Relaxed point defects in ThCa3Sc8O16 (P21)

Each is one defect in a periodic cell, named by the atoms that it adds and removes. Nearby atoms may have rearranged, and its site needn't be the most stable one. Unless it was free, the lattice is the bulk crystal's, which may come from another functional.

One O vacancy (Ca12O63Sc32Th4, net moment 1 μB), relaxed in r2SCAN:
111
Lattice="-6.2887 0 9.5104 0.0159 0 19.0203 12.5853 11.1801 -9.5106" pbc="T T T"
O 11.809 10.905 -8.288
O 8.639 9.235 -4.383
Sc 10.314 9.957 -3.076
O 7.082 7.931 -2.3
Sc 5.495 6.765 -1.592
O 8.622 10.329 -1.586
O 3.946 5.316 -1.219
Ca 2.363 3.873 -0.053
Ca 10.219 9.442 0.026
Ca 7.085 9.483 0.081
O 5.518 7.527 0.369
O 8.648 10.909 1.237
O 11.813 10.914 1.195
Sc 0.798 1.185 1.61
O 3.942 4.745 1.593
Sc 7.088 6.798 1.619
Sc 3.933 6.848 1.704
O 2.362 2.391 2.212
O 7.101 8.703 2.646
O 3.918 8.751 2.554
Sc 2.372 4.309 3.03
Sc 5.494 9.955 3.126
Sc 8.685 10.002 3.147
O 2.348 6.417 3.161
O 5.526 6.45 3.162
O 0.803 3.659 4.388
O 3.954 3.656 4.379
Th -0.797 1.716 4.778
Ca 3.93 7.31 4.808
Th 7.094 7.328 4.804
O 5.501 9.068 5.081
O 8.676 9.146 5.1
O 2.345 5.838 5.954
O 5.534 5.858 5.955
O -2.478 0.878 6.367
Sc 0.817 4.339 6.417
Sc 3.93 4.418 6.382
Sc 7.065 10.102 6.393
Sc 10.17 9.92 6.46
O -0.801 3.067 6.827
O 2.406 3.141 6.935
O 7.096 7.964 7.225
O 3.927 7.989 7.315
Sc -3.916 1.249 7.824
Sc -0.785 1.146 7.899
Sc 2.387 6.772 7.922
Sc 5.503 6.805 7.909
O 5.486 10.272 7.947
O 8.688 10.323 7.918
O 0.788 5.295 8.303
O 3.948 5.319 8.289
O 0.785 1.973 9.15
O -2.382 1.958 9.167
Ca 2.374 3.838 9.456
Ca -0.78 3.86 9.453
Ca 7.097 9.483 9.483
Ca 10.24 9.453 9.549
O 2.361 7.524 9.877
O 5.521 7.531 9.878
O 8.663 10.911 10.731
Sc -2.364 1.182 11.097
Sc 0.811 1.183 11.087
O 0.789 4.728 11.097
O 3.958 4.736 11.109
Sc 7.092 6.807 11.131
Sc 3.944 6.839 11.214
O 2.377 2.396 11.704
O -0.778 2.361 11.798
O 3.938 8.742 12.069
O 7.103 8.685 12.193
Sc 2.376 4.307 12.537
Sc -0.782 4.364 12.527
Sc 5.508 9.965 12.605
Sc 8.676 10.003 12.644
O 2.359 6.415 12.664
O 5.533 6.438 12.676
O -5.518 0.235 13.131
O -2.327 0.249 13.074
O 0.807 3.65 13.902
O 3.923 3.666 13.899
Th -0.762 1.738 14.242
Ca -3.888 1.763 14.202
Ca 3.956 7.316 14.306
Th 7.095 7.323 14.301
O 5.535 9.229 14.631
O 5.548 5.835 15.465
O 2.365 5.856 15.472
O -2.232 0.84 15.863
O 0.778 0.86 15.875
Sc 0.818 4.383 15.94
Sc 3.93 4.415 15.895
Sc 7.111 9.954 16.031
O -0.773 3.12 16.364
O 2.374 3.185 16.492
O 3.958 7.988 16.83
Sc -3.937 1.224 17.294
Sc -0.79 1.207 17.421
Sc 2.386 6.797 17.43
O 5.548 10.314 17.443
O 0.795 5.33 17.823
O 0.787 1.939 18.669
O -2.311 1.951 18.679
Ca -0.774 3.9 18.971
O 2.374 7.535 19.387
Sc -2.352 1.181 20.614
O 0.795 4.728 20.615
O -0.765 2.351 21.315
Sc -0.774 4.34 22.057
O -2.324 0.241 22.6
O -5.506 0.266 22.574
Ca -3.917 1.748 23.737
